Relaxed surfaces of Ba10V6O25 (P-6)

Miller indices refer to the conventional cell with roughly a = 10.4 Å, c = 7.8 Å. A slab's termination, or an adsorbate's site, needn't be the most stable one. Unless it was free, the lattice is the bulk crystal's, which may come from another functional.

A (0001) slab (20 Ba, 50 O and 12 V atoms), relaxed in r2SCAN with the first 39 atoms held:
82
Lattice="10.4844 0 0 -5.2422 9.0798 0 0 0 31.5599" pbc="T T F"
O 7.235 0.838 12.456
O 2.351 2.395 12.456
O 6.141 5.846 12.456
O 0 0 13.845
V 6.382 0.318 13.845
O 4.894 1.152 13.845
Ba -1.107 2.172 13.845
V 2.326 3.394 13.845
O 7.04 3.662 13.845
O 3.793 4.266 13.845
O 0.949 4.422 13.845
V 7.018 5.368 13.845
O -1.887 6.047 13.845
Ba 3.915 7.035 13.845
O 0.938 7.69 13.845
Ba -2.807 8.953 13.845
O 7.235 0.838 15.235
O 2.351 2.395 15.235
O 6.141 5.846 15.235
Ba 5.242 3.027 15.789
Ba 0 6.053 15.77
O -0.799 3.047 16.438
O 3.003 6.865 16.438
O -2.204 8.248 16.438
Ba 7.657 0.144 17.78
O 4.196 1.391 17.78
Ba 1.539 2.377 17.78
O 7.182 2.939 17.78
V -1.702 3.571 17.78
O 4.348 4.75 17.78
O 1.518 4.938 17.78
O -1.725 5.296 17.78
V 3 5.82 17.78
Ba 6.531 6.559 17.78
O 0.207 7.925 17.78
V -1.299 8.768 17.78
O -0.799 3.047 19.122
O 3.003 6.865 19.122
O -2.204 8.248 19.122
Ba 0 6.053 8.187
O -0.603 3.317 8.494
O 2.671 6.899 8.494
O -2.068 7.943 8.494
O 4.048 1.305 9.777
O 7.33 2.853 9.777
O 4.349 4.922 9.777
V -1.603 3.542 9.858
V 2.976 5.92 9.858
V -1.373 8.697 9.858
Ba 7.581 0.192 10.043
Ba 1.618 2.419 10.043
O 1.525 4.973 10.038
O -1.698 5.273 10.038
Ba 6.528 6.47 10.043
O 0.173 7.914 10.038
O -0.737 2.851 11.153
O 3.141 7.016 11.153
O -2.404 8.292 11.153
Ba 5.242 3.027 11.841
Ba 0 6.053 12.042
Ba 5.242 3.027 19.766
Ba 0 6.053 20.023
O 7.216 0.977 20.224
O 2.481 2.342 20.224
O 6.03 5.76 20.224
O 0 0 21.283
Ba -1.091 2.163 21.64
O 0.882 4.176 21.611
O -2.067 6.228 21.611
Ba 3.915 7.054 21.64
O 1.184 7.756 21.611
Ba -2.824 8.943 21.64
V 6.462 0.374 21.658
O 4.91 1.132 21.733
V 2.335 3.297 21.658
O 7.049 3.687 21.733
O 3.767 4.262 21.733
V 6.93 5.409 21.658
O 7.321 0.974 22.988
O 2.426 2.253 22.988
O 5.98 5.853 22.988
Ba 5.242 3.027 23.472

A (0001) slab (20 Ba, 50 O and 12 V atoms), relaxed in r2SCAN with the first 36 atoms held:
82
Lattice="10.4844 0 0 -5.2422 9.0798 0 0 0 30.8919" pbc="T T F"
O 0 0 13.177
V 6.382 0.318 13.177
O 4.894 1.152 13.177
Ba -1.107 2.172 13.177
V 2.326 3.394 13.177
O 7.04 3.662 13.177
O 3.793 4.266 13.177
O 0.949 4.422 13.177
V 7.018 5.368 13.177
O -1.887 6.047 13.177
Ba 3.915 7.035 13.177
O 0.938 7.69 13.177
Ba -2.807 8.953 13.177
O 7.235 0.838 14.567
O 2.351 2.395 14.567
O 6.141 5.846 14.567
Ba 5.242 3.027 15.121
Ba 0 6.053 15.103
O -0.799 3.047 15.77
O 3.003 6.865 15.77
O -2.204 8.248 15.77
Ba 7.657 0.144 17.112
O 4.196 1.391 17.112
Ba 1.539 2.377 17.112
O 7.182 2.939 17.112
V -1.702 3.571 17.112
O 4.348 4.75 17.112
O 1.518 4.938 17.112
O -1.725 5.296 17.112
V 3 5.82 17.112
Ba 6.531 6.559 17.112
O 0.207 7.925 17.112
V -1.299 8.768 17.112
O -0.799 3.047 18.454
O 3.003 6.865 18.454
O -2.204 8.248 18.454
O -0.911 2.334 8.273
O 3.676 7.123 8.273
O -2.765 8.702 8.273
O -1.794 5.048 9.004
O 1.767 5.002 9.004
O 0.027 8.109 9.004
Ba 7.582 0.139 9.147
Ba 1.572 2.444 9.147
Ba 6.573 6.496 9.147
V -1.671 3.381 9.38
V 3.15 5.942 9.38
V -1.478 8.837 9.38
O 3.97 1.422 9.653
O 7.268 2.727 9.653
O 4.489 4.931 9.653
O -0.645 3.301 10.77
O 2.706 6.871 10.77
O -2.062 7.988 10.77
Ba 0 6.053 10.905
Ba 5.242 3.027 11.167
O 7.308 0.778 11.848
O 2.262 2.362 11.848
O 6.157 5.94 11.848
Ba 5.242 3.027 18.98
Ba 0 6.053 19.017
O 7.294 0.749 19.76
O 2.244 2.389 19.76
O 6.189 5.942 19.76
O 0 0 20.819
Ba -1.112 2.132 20.883
Ba 3.952 7.05 20.883
Ba -2.839 8.977 20.883
O 4.894 1.13 21.049
O 7.059 3.674 21.049
O 3.773 4.276 21.049
V 6.406 0.326 21.145
V 2.322 3.369 21.145
V 6.999 5.384 21.145
O 0.874 4.359 21.299
O -1.904 6.144 21.299
O 1.03 7.657 21.299
O 7.173 1.023 22.475
O 2.542 2.356 22.475
O 6.012 5.701 22.475
Ba 5.242 3.027 22.848
Ba 0 6.053 22.871

A (10-11) slab (20 Ba, 50 O and 12 V atoms), relaxed in r2SCAN with the first 37 atoms held:
82
Lattice="10.4844 0 0 5.2422 12.0161 0 0 0 28.6185" pbc="T T F"
V 8.243 5.27 11.94
O 4.894 11.181 12.025
O 7.593 1.014 12.26
Ba 10.484 1.855 12.266
O 3.517 4.874 12.284
O 8.245 6.938 12.27
O 6.76 4.603 12.518
O 9.59 4.461 12.641
V 6.382 10.55 12.571
O 4.443 2.295 12.743
O 10.484 10.31 12.779
Ba 12.919 10.214 12.862
Ba 5.242 6.762 13.307
O 7.235 11.854 13.28
V 3.54 3.57 13.414
O 6.18 9.26 13.689
O 1.94 3.092 13.828
O 11.383 6.957 13.847
Ba 9.157 8.765 14.119
Ba 6.781 2.668 14.196
O 9.439 1.922 14.842
O 4.443 4.053 14.771
O 13.84 8.018 14.766
V 12.26 7.506 15.21
Ba 10.484 4.463 15.275
O 13.522 11.381 15.283
Ba 2.415 0.981 15.658
O 6.191 6.791 15.83
O 9.035 6.673 15.932
O 11.383 8.777 15.947
V 9.186 0.636 15.957
O 7.593 4.349 16.108
Ba 5.242 9.284 16.216
O 8.245 10.335 16.19
O 12.282 6.216 16.328
O 0.207 -0.001 16.509
V 7.569 6.014 16.504
O 11.232 1.87 7.939
Ba 9.371 3.496 8.531
O 3.34 2.648 8.886
O 4.986 8.663 9.073
V 1.762 2.257 9.263
O 3.16 6.331 9.299
Ba 5.023 11.272 9.406
O 8.992 1.566 9.947
Ba 7.484 7.877 9.916
O 6.123 1.621 9.958
V 4.167 7.458 10.027
O 11.398 3.582 10.055
O 8.312 5.219 10.196
O 12.854 11.244 10.18
O 1.701 0.917 10.339
Ba 5.023 3.969 10.294
V 7.513 0.866 10.568
O 5.538 6.564 10.625
O 7.264 10.046 11.162
O 13.823 8.006 11.412
Ba 9.38 11.994 11.435
Ba 11.866 5.957 11.459
O 1.765 3.037 17.14
O 8.185 1.175 17.239
Ba 11.823 10.793 17.526
Ba 3.889 4.978 17.565
O 10.021 4.477 17.833
V 8.232 10.339 17.903
O 7.798 6.239 18.185
Ba 10.524 7.094 18.249
O 14.226 10.314 18.242
O 4.208 7.569 18.294
O 8.075 12 18.283
V 11.343 3.612 18.512
O 6.811 9.563 18.482
O 9.663 9.649 18.501
Ba 7.786 3.475 18.71
O 5.708 4.674 19.21
V 13.987 8.87 19.191
Ba 5.591 11.872 19.249
O 12.266 4.794 19.267
O 12.301 8.75 19.296
O 10.621 2.41 19.502
Ba 6.109 6.977 19.95
O 4.371 8.998 20.617

A (10-10) slab (20 Ba, 50 O and 12 V atoms), relaxed in r2SCAN with the first 43 atoms held:
82
Lattice="7.8705 0 0 0 10.4844 0 0 0 33.755" pbc="T T F"
O 2.593 7.481 12.287
O 5.277 7.481 12.287
Ba 3.935 3.953 12.593
Ba 1.925 0 13.099
Ba 5.945 0 13.099
O 0 1.887 13.105
O 1.389 4.343 13.306
O 6.481 4.343 13.306
V 3.935 7.484 13.332
V 0 3.466 13.784
O 3.935 1.725 13.856
O 3.935 8.966 14.214
O 3.935 6.136 14.402
O 0 9.535 14.73
O 0 6.692 14.886
O 0 3.444 15.49
V 3.935 1.702 15.581
V 0 8.158 15.758
O 2.593 0.799 16.105
O 5.277 0.799 16.105
Ba 1.944 5.242 16.125
Ba 5.926 5.242 16.125
O 3.935 3.302 16.213
O 1.389 8.133 16.757
O 6.481 8.133 16.757
Ba 3.935 8.946 16.775
Ba 0 1.107 16.98
O 3.935 6.288 17.761
O 0 5.591 18
O 1.389 3.25 18.314
O 6.481 3.25 18.314
V 0 4.102 18.834
Ba 3.935 2.828 19.008
O 0 0 19.152
Ba 0 8.05 19.279
V 3.935 6.541 19.464
O 2.593 7.447 19.983
O 5.277 7.447 19.983
O 3.935 5.036 20.306
O 0 4.305 20.541
Ba 0 1.328 21.197
O 2.593 2.239 21.367
O 5.277 2.239 21.367
Ba 0 6.347 8.161
O 0 0.26 8.943
O 3.935 0.596 8.935
O 1.346 8.244 9.196
O 6.525 8.244 9.196
V 0 9.257 9.677
Ba 3.935 8.443 9.878
O 0 5.034 9.964
Ba 0 2.531 10.349
V 3.935 1.247 10.461
O 2.552 2.16 10.934
O 5.318 2.16 10.934
O 0 9.472 11.39
O 3.935 10.303 11.465
Ba 0 6.548 12.124
Ba 3.935 9.178 21.59
O 0 7.13 22.186
Ba 1.908 5.256 22.261
Ba 5.962 5.256 22.261
V 3.935 2.245 22.398
O 1.396 9.57 22.406
O 6.474 9.57 22.406
O 3.935 6.996 22.838
V 0 8.688 22.884
O 3.935 3.711 23.293
O 3.935 0.871 23.459
O 0 4.028 23.77
O 0 1.294 23.96
V 3.935 7.018 24.573
O 0 8.763 24.589
V 0 2.751 24.883
Ba 1.972 10.435 24.946
Ba 5.898 10.435 24.946
O 2.614 6.077 25.033
O 5.256 6.077 25.033
O 3.935 8.679 25.121
O 1.482 2.585 25.772
O 6.388 2.585 25.772
Ba 3.935 3.951 25.799

A (10-12) slab (30 Ba, 75 O and 18 V atoms), relaxed in r2SCAN with the first 52 atoms held:
123
Lattice="10.4844 0 0 0 19.7917 0 0 0 28.4742" pbc="T T F"
O 4.894 4.187 11.953
O 3.003 10.46 12.061
V 6.382 3.422 12.285
O 0 3.13 12.411
Ba 2.415 13.158 12.354
O 4.443 16.355 12.431
O 0.899 19.402 12.422
Ba 2.435 3.013 12.462
V 9.186 12.74 12.535
O 2.351 5.88 12.734
O 0.207 11.967 12.87
O 6.18 1.855 12.964
Ba 5.242 6.68 12.992
Ba 0 16.594 13.035
Ba 9.157 1.253 13.225
O 7.235 4.452 13.353
Ba 6.531 10.713 13.414
O 3.355 0.347 13.618
O 9.686 6.956 13.579
V 3 10.035 13.707
O 7.593 16.236 13.795
O 8.76 9.554 13.916
V 1.776 19.516 13.887
O 8.28 12.796 13.973
O 4.348 9.053 14.133
O 1.518 9.226 14.058
O 9.035 18.505 14.326
O 6.191 18.648 14.263
O 1.992 14.807 14.414
O 3.003 11.527 14.523
V 8.783 7.971 14.602
O 1.798 17.951 14.566
V 7.569 17.704 14.673
O 7.182 7.391 14.853
O 0.899 0.715 14.972
O 3.038 3.398 15.121
Ba 1.539 6.875 15.077
Ba 4.135 16.584 15.158
Ba 5.242 1.118 15.382
O 4.196 5.971 15.469
Ba 0 11.048 15.459
O 10.136 15.647 15.564
O 8.245 2.129 15.672
V 1.14 14.882 15.896
Ba 7.657 4.827 15.965
O 9.686 8.024 16.042
O 6.141 11.071 16.033
O 5.242 14.591 16.022
V 3.944 4.409 16.146
Ba 7.677 14.474 16.073
O 7.593 17.341 16.344
O 5.449 3.636 16.481
O 3.422 0.095 7.916
O 4.963 2.59 8.307
O 7.949 18.81 8.32
Ba 5.331 17.776 8.428
Ba 7.522 1.693 8.881
O 6.01 8.004 8.851
V 4.196 1.186 8.953
O 5.572 0.279 9.507
Ba 5.005 5.02 9.486
Ba 4.096 9.315 9.918
O 4.715 15.447 9.88
V 8.333 18.435 9.946
Ba 1.359 19.26 9.929
O 8.584 8.439 10.082
O 2.317 4.803 10.215
V 6.999 7.941 10.249
O 9.777 17.593 10.155
O 3.186 1.409 10.306
O 3.478 17.863 10.295
O 6.946 17.554 10.541
O 8.494 0.178 10.699
O 3.781 7.047 10.68
O 0.928 7.231 10.736
O 7.242 3.357 10.781
O 6.931 6.327 10.841
V 3.628 16.247 10.941
V 2.27 6.255 11.081
O 2.146 15.467 11.144
O 6.105 8.928 11.4
O 8.268 11.727 11.53
Ba 9.386 5.172 11.647
Ba 6.873 15.229 11.611
Ba 10.287 9.393 11.788
O 9.362 14.322 11.895
Ba 5.192 19.285 11.983
O 1.075 13.309 16.517
Ba 5.251 8.314 16.68
Ba 0.223 18.196 16.705
Ba 3.881 12.666 16.912
O 2.017 15.947 16.881
Ba 1.068 2.775 16.994
O 4.34 18.693 17.001
O 8.519 12.034 17.06
O 2.643 8.076 17.168
V 8.233 1.654 17.316
O 3.406 1.482 17.495
O 0.415 5.553 17.533
V 7.107 11.208 17.455
O 6.771 0.744 17.619
O 1.169 10.409 17.55
O 9.656 0.815 17.692
O 3.201 4.348 17.669
O 6.908 6.36 17.941
O 7.317 9.6 18.106
V 3.442 19.679 18.141
O 8.048 3.091 18.177
V 2.239 9.364 18.265
O 1.898 19.121 18.432
Ba 9.327 7.595 18.539
Ba 6.33 18.27 18.462
O 3.73 10.204 18.583
O 6.169 12.027 18.613
Ba 5.373 2.74 18.956
Ba 2.298 6.18 19.099
O 4.777 7.52 19.24
V 6.14 6.491 19.496
O 4.498 19.736 19.495
O 1.44 8.554 19.554
O 5.591 5.015 20.126
Ba 5.707 9.795 20.12
O 7.205 7.429 20.436
